Relaxed point defects in CaPbTaScO6 (R3)

Each is one defect in a periodic cell, named by the atoms that it adds and removes. Nearby atoms may have rearranged, and its site needn't be the most stable one. Unless it was free, the lattice is the bulk crystal's, which may come from another functional.

N in place of one O atom (Ca6NO35Pb6Sc6Ta6, charge +1), loosely relaxed in r2SCAN:
60
Lattice="5.6573 -6.5325 -4.6912 -2.8287 8.1656 -4.6912 5.6573 6.5325 4.6912" pbc="T T T"
O 1.063 4.452 -6.154
O 3.908 -0.441 -6.117
O 4.056 3.621 -5.997
Ca 2.811 1.616 -5.734
Ca -0.038 6.524 -5.732
Ca 5.679 6.55 -5.721
Ta 5.7 3.259 -4.825
O 1.488 7.156 -3.868
O 5.301 -4.863 -3.807
O 4.535 -1.877 -3.768
O 2.458 0.053 -3.846
O 4.574 1.904 -3.812
O 1.614 2.738 -3.848
O 7.268 2.781 -3.795
O -0.288 4.915 -3.841
O 7.176 7.103 -3.797
O -1.331 7.611 -3.77
O 4.346 7.557 -3.786
O 5.327 4.809 -3.712
Pb 8.497 4.972 -3.47
Pb 2.782 4.875 -3.437
Pb -0.001 9.755 -3.443
Pb 5.655 9.803 -3.44
Pb 5.724 0.004 -3.227
Sc 2.813 1.62 -2.466
Sc 5.678 -3.281 -2.416
Sc 8.468 1.678 -2.405
Sc -0.011 6.532 -2.438
Sc 5.624 6.514 -2.41
O 4.164 0.285 -1.549
O 3.306 3.366 -1.483
O 1.254 5.199 -1.479
O 6.182 -1.493 -1.442
O 9.73 0.388 -1.399
O 1.118 1.156 -1.387
O 6.696 1.238 -1.383
O 6.924 5.275 -1.365
O 0.5 8.281 -1.436
O 6.102 8.266 -1.404
O 4.065 10.168 -1.372
O 1.078 10.975 -1.373
O 8.984 3.36 -1.271
O 3.923 6.103 -1.276
Ca 0.011 3.254 -1.017
Ca 5.617 3.315 -1.003
Ca 2.81 8.171 -0.955
Ta 5.642 9.8 -0.152
Ta 5.662 0.005 -0.093
Ta 2.752 4.889 -0.126
Ta 8.481 4.946 -0.139
O 1.542 3.707 0.844
O 5.35 1.652 0.88
O 4.327 4.343 0.909
N 2.163 6.512 0.932
O 4.41 8.722 0.921
O 7.287 3.883 0.983
Pb 5.646 6.522 1.23
Sc 5.649 3.273 2.264
O 6.071 4.996 3.318
Ta 5.626 6.548 4.554

N in place of one O atom (Ca6NO35Pb6Sc6Ta6, charge +3, atomic moments summing to 1.5 μB), loosely relaxed in r2SCAN:
60
Lattice="5.6573 -6.5325 -4.6912 -2.8287 8.1656 -4.6912 5.6573 6.5325 4.6912" pbc="T T T"
O 4.178 3.464 -6.137
O 3.873 -0.398 -5.988
O 1.141 4.416 -6.046
Ca 5.724 6.6 -5.772
Ca 2.758 1.629 -5.634
Ta 5.586 3.392 -4.733
O 7.179 2.554 -4.039
O 7.188 -2.694 -3.764
O 4.363 -2.239 -3.761
O 4.398 2.13 -3.828
O 1.578 2.696 -3.754
O -0.27 4.939 -3.845
O 7.206 7.055 -3.777
O -1.232 7.56 -3.809
O 4.38 7.644 -3.815
O 5.393 -4.93 -3.73
O 2.537 -0.052 -3.682
O 5.302 4.87 -3.677
Pb 5.65 -0.103 -3.542
Pb 8.384 4.859 -3.47
Pb 5.697 9.825 -3.427
Pb 2.748 4.819 -3.311
O 1.68 7.396 -3.253
Sc -0.237 6.299 -2.452
Sc 5.674 -3.281 -2.38
Sc 2.85 1.571 -2.389
Sc 8.53 1.662 -2.441
Sc 5.643 6.577 -2.419
N 1.139 8.079 -2.319
O 6.72 1.295 -1.457
O 6.139 -1.497 -1.383
O 3.256 3.385 -1.422
O 8.916 3.406 -1.399
O 6.916 5.299 -1.368
O 3.921 6.04 -1.361
O 6.059 8.267 -1.361
O 4.117 10.221 -1.353
O 1.028 10.922 -1.374
Ca 2.688 -1.706 -1.251
O 9.734 0.46 -1.32
O 1.116 1.136 -1.344
O 1.175 5.273 -1.329
O 4.031 0.268 -1.189
Ca -0.036 3.179 -0.943
Ca 5.598 3.4 -0.937
Ca 3.111 8.172 -0.878
Ta 5.791 0.166 -0.277
Ta 2.81 4.933 -0.102
Ta 8.442 4.874 -0.094
Ta 5.691 9.793 -0.126
O 5.376 1.707 0.824
O 4.317 4.307 0.933
O 7.194 3.868 0.978
O 2.545 6.516 0.968
O 4.42 8.79 0.971
Pb 2.74 1.763 1.076
Pb 5.673 6.501 1.322
Sc 5.604 3.213 2.28
O 6.001 4.992 3.3
Ta 5.663 6.511 4.609

N in place of one O atom (Ca6NO35Pb6Sc6Ta6, atomic moments summing to 0.8 μB), loosely relaxed in r2SCAN:
60
Lattice="5.6573 -6.5325 -4.6912 -2.8287 8.1656 -4.6912 5.6573 6.5325 4.6912" pbc="T T T"
O 3.91 -0.432 -6.09
O 4.07 3.626 -6.062
O 1.064 4.449 -6.116
Ca 2.818 1.634 -5.694
Ca -0.017 6.528 -5.7
Ca 5.656 6.561 -5.722
Ta 5.663 3.27 -4.83
O 5.325 -4.892 -3.792
O 4.426 -2.099 -3.78
O 2.486 0.027 -3.817
O 4.439 2.116 -3.813
O 1.569 2.716 -3.82
O 7.231 2.754 -3.796
O -0.3 4.912 -3.817
O 5.347 4.878 -3.774
O 1.533 7.118 -3.814
O 7.2 7.101 -3.796
O -1.295 7.603 -3.787
O 4.373 7.589 -3.808
Pb 5.714 -0.001 -3.366
Pb 2.818 4.872 -3.42
Pb 8.481 4.931 -3.442
Pb 0 9.78 -3.442
Pb 5.651 9.8 -3.437
Sc 5.655 -3.273 -2.428
Sc 2.829 1.624 -2.445
Sc 8.462 1.667 -2.402
Sc -0.008 6.532 -2.429
Sc 5.637 6.526 -2.431
O 3.318 3.359 -1.47
O 6.145 -1.506 -1.432
O 4.1 0.332 -1.436
O 9.738 0.394 -1.378
O 1.095 1.173 -1.389
O 6.715 1.228 -1.371
O 8.97 3.398 -1.362
O 1.247 5.217 -1.432
O 6.912 5.272 -1.381
O 3.913 6.083 -1.36
O 0.489 8.276 -1.412
O 6.11 8.272 -1.404
O 4.066 10.161 -1.377
O 1.069 10.992 -1.401
Ca -0.008 3.254 -0.998
Ca 5.627 3.298 -0.998
Ca 2.817 8.165 -0.969
Ta 5.649 0.003 -0.123
Ta 2.783 4.886 -0.127
Ta 8.483 4.923 -0.128
Ta 5.644 9.803 -0.139
O 5.351 1.637 0.899
O 1.54 3.745 0.854
O 7.239 3.852 0.93
O 4.366 4.329 0.881
O 4.398 8.73 0.917
N 2.394 6.509 0.955
Pb 5.654 6.533 1.247
Sc 5.647 3.264 2.262
O 6.099 5.005 3.296
Ta 5.643 6.54 4.558

N in place of one O atom (Ca6NO35Pb6Sc6Ta6, charge +2, atomic moments summing to 0.7 μB), loosely relaxed in r2SCAN:
60
Lattice="5.6573 -6.5325 -4.6912 -2.8287 8.1656 -4.6912 5.6573 6.5325 4.6912" pbc="T T T"
O 3.939 -0.421 -6.052
O 1.127 4.408 -6.065
O 4.09 3.67 -6.024
Ca 0.085 6.471 -5.711
Ca 2.831 1.658 -5.633
Ca 5.529 6.344 -5.624
Ta 5.628 3.241 -4.792
O 7.095 7.266 -4.028
O 5.332 -4.858 -3.873
O 4.408 -2.14 -3.752
O 2.534 0.026 -3.784
O 4.405 2.152 -3.766
O 1.588 2.723 -3.774
O 7.253 2.768 -3.8
O 1.523 7.114 -3.786
O 7.271 -2.685 -3.745
O -0.273 4.906 -3.744
O 5.364 4.87 -3.732
O -1.271 7.606 -3.693
O 4.323 7.558 -3.747
Pb 2.809 4.931 -3.521
Pb 5.628 -0.023 -3.366
Pb 8.509 4.968 -3.429
Pb 0.124 9.844 -3.35
Pb 5.66 9.773 -3.369
Sc 5.657 -3.283 -2.446
Sc 2.798 1.597 -2.419
Sc 8.377 1.832 -2.43
Sc 0.047 6.531 -2.358
Sc 5.628 6.54 -2.419
O 9.076 -0.124 -2.316
O 0.922 1.187 -1.464
O 6.065 -1.54 -1.365
O 4.076 0.354 -1.389
O 3.326 3.319 -1.407
O 9.013 3.423 -1.375
O 6.944 5.311 -1.378
O 0.497 8.281 -1.361
O 6.121 8.26 -1.374
O 1.103 10.95 -1.386
O 6.73 1.23 -1.332
O 1.305 5.319 -1.293
O 3.933 6.119 -1.287
O 4.117 10.224 -1.34
Ca 0.015 3.319 -0.987
Ca 5.681 3.286 -0.967
Ca 2.858 8.252 -1.042
Ta 2.888 4.772 -0.196
Ta 0.165 -0.017 -0.059
Ta 5.648 0.016 -0.104
Ta 8.51 4.922 -0.111
Ta 5.657 9.8 -0.081
O 4.452 4.268 0.845
O 7.255 3.855 0.923
O 4.403 8.731 0.94
O 5.379 1.619 0.98
Pb 5.743 6.506 1.105
N 2.758 6.463 1.174
Sc 5.678 3.303 2.288
O 6.126 5.078 3.296

N in place of one O atom (Ca13NO77Pb13Sc13Ta13, charge -1), relaxed in r2SCAN:
130
Lattice="-2.8287 11.4319 4.6912 11.3146 -3.2663 4.6912 8.486 8.1656 -4.6912" pbc="T T T"
O 7.224 7.096 -3.793
O 10.051 7.616 -3.797
O 8.187 9.806 -3.797
Sc 5.65 6.533 -2.422
Sc 11.315 6.534 -2.419
Sc 8.485 11.436 -2.423
O 3.296 3.374 -1.384
O 6.919 5.249 -1.407
O 12.573 5.252 -1.385
O 3.93 6.089 -1.369
O 9.569 6.088 -1.403
O 15.228 6.086 -1.395
O 6.131 8.273 -1.401
O 11.806 8.269 -1.404
O 9.75 10.15 -1.404
O 6.734 10.981 -1.406
O 8.962 13.178 -1.403
O 6.92 15.054 -1.386
Ca 5.658 3.27 -0.977
Ca 8.481 8.171 -0.988
Ca 14.148 8.169 -0.975
Ca 5.658 13.071 -0.983
Ta 2.839 4.907 -0.108
Ta 8.482 4.907 -0.122
Ta 14.144 4.905 -0.12
Ta 5.654 9.803 -0.127
Ta 11.315 9.798 -0.135
Ta 8.486 14.694 -0.117
O 5.361 1.635 0.9
O 1.571 3.831 0.91
O 7.212 3.859 0.9
O 12.885 3.859 0.924
O 4.402 4.338 0.902
O 15.712 4.346 0.891
O 10.041 4.379 0.914
O 2.542 6.532 0.927
O 8.178 6.549 0.878
O 13.854 6.546 0.893
O 4.391 8.73 0.901
O 10.048 8.716 0.869
O 15.72 8.721 0.923
O 1.565 9.238 0.907
O 7.208 9.231 0.89
O 12.88 9.237 0.889
O 5.355 11.442 0.885
O 11.026 11.428 0.891
O 7.216 13.637 0.903
O 12.875 13.615 0.901
O 4.393 14.149 0.897
O 10.056 14.137 0.891
O 8.194 16.338 0.895
N 11.001 1.614 0.974
Pb 8.603 1.632 1.237
Pb 2.835 1.639 1.258
Pb 5.667 6.533 1.271
Pb 11.321 6.535 1.272
Pb 16.974 6.539 1.264
Pb 2.824 11.437 1.271
Pb 8.499 11.399 1.333
Pb 14.149 11.424 1.267
Pb 5.66 16.337 1.267
Sc 5.673 3.257 2.274
Sc 11.299 3.274 2.29
Sc 2.831 8.171 2.284
Sc 8.492 8.175 2.276
Sc 14.141 8.171 2.28
Sc 5.661 13.064 2.272
Sc 11.313 13.058 2.274
O 8.975 9.878 3.247
O 8.954 0.118 3.289
O 12.589 2.031 3.344
O 3.911 2.817 3.286
O 9.549 2.852 3.327
O 6.13 4.999 3.303
O 11.816 5.036 3.302
O 4.087 6.886 3.312
O 9.748 6.879 3.303
O 15.393 6.878 3.303
O 1.087 7.721 3.305
O 6.744 7.703 3.306
O 12.397 7.735 3.308
O 3.314 9.907 3.293
O 14.625 9.908 3.301
O 1.263 11.784 3.306
O 6.904 11.772 3.297
O 12.572 11.781 3.305
O 3.908 12.62 3.29
O 9.575 12.599 3.282
O 15.228 12.623 3.306
O 6.141 14.795 3.314
O 11.785 14.8 3.301
O 6.883 2.006 3.371
Ca 11.312 0.038 3.669
Ca 2.825 4.897 3.707
Ca 8.472 4.915 3.725
Ca 14.143 4.894 3.721
Ca 0.003 9.803 3.711
Ca 5.675 9.79 3.713
Ca 11.282 9.811 3.716
Ca 8.491 14.684 3.744
Ca 14.138 14.7 3.712
Ta 8.474 1.646 4.57
Ta 5.653 6.528 4.576
Ta 11.318 6.534 4.571
Ta 2.844 11.436 4.573
Ta 14.135 11.441 4.575
Ta 8.461 11.494 4.63
O 10.055 1.081 5.58
O 8.185 3.264 5.622
O 10.049 5.46 5.592
O 7.22 5.972 5.593
O 5.345 8.148 5.605
O 11.029 8.161 5.605
O 7.206 10.293 5.571
O 1.568 10.361 5.587
O 12.888 10.364 5.608
O 10.068 10.834 5.569
O 4.397 10.855 5.578
O 13.834 13.074 5.586
Pb 8.493 8.192 5.932
Pb 11.319 3.265 5.964
Pb 2.827 8.168 5.959
Pb 11.239 13.053 5.964
Sc 8.487 4.907 6.974
Sc 5.659 9.799 6.959
Sc 11.314 9.799 6.964
O 8.971 6.635 8
O 6.913 8.514 7.993
O 9.563 9.361 7.984
Ta 8.484 8.174 9.251
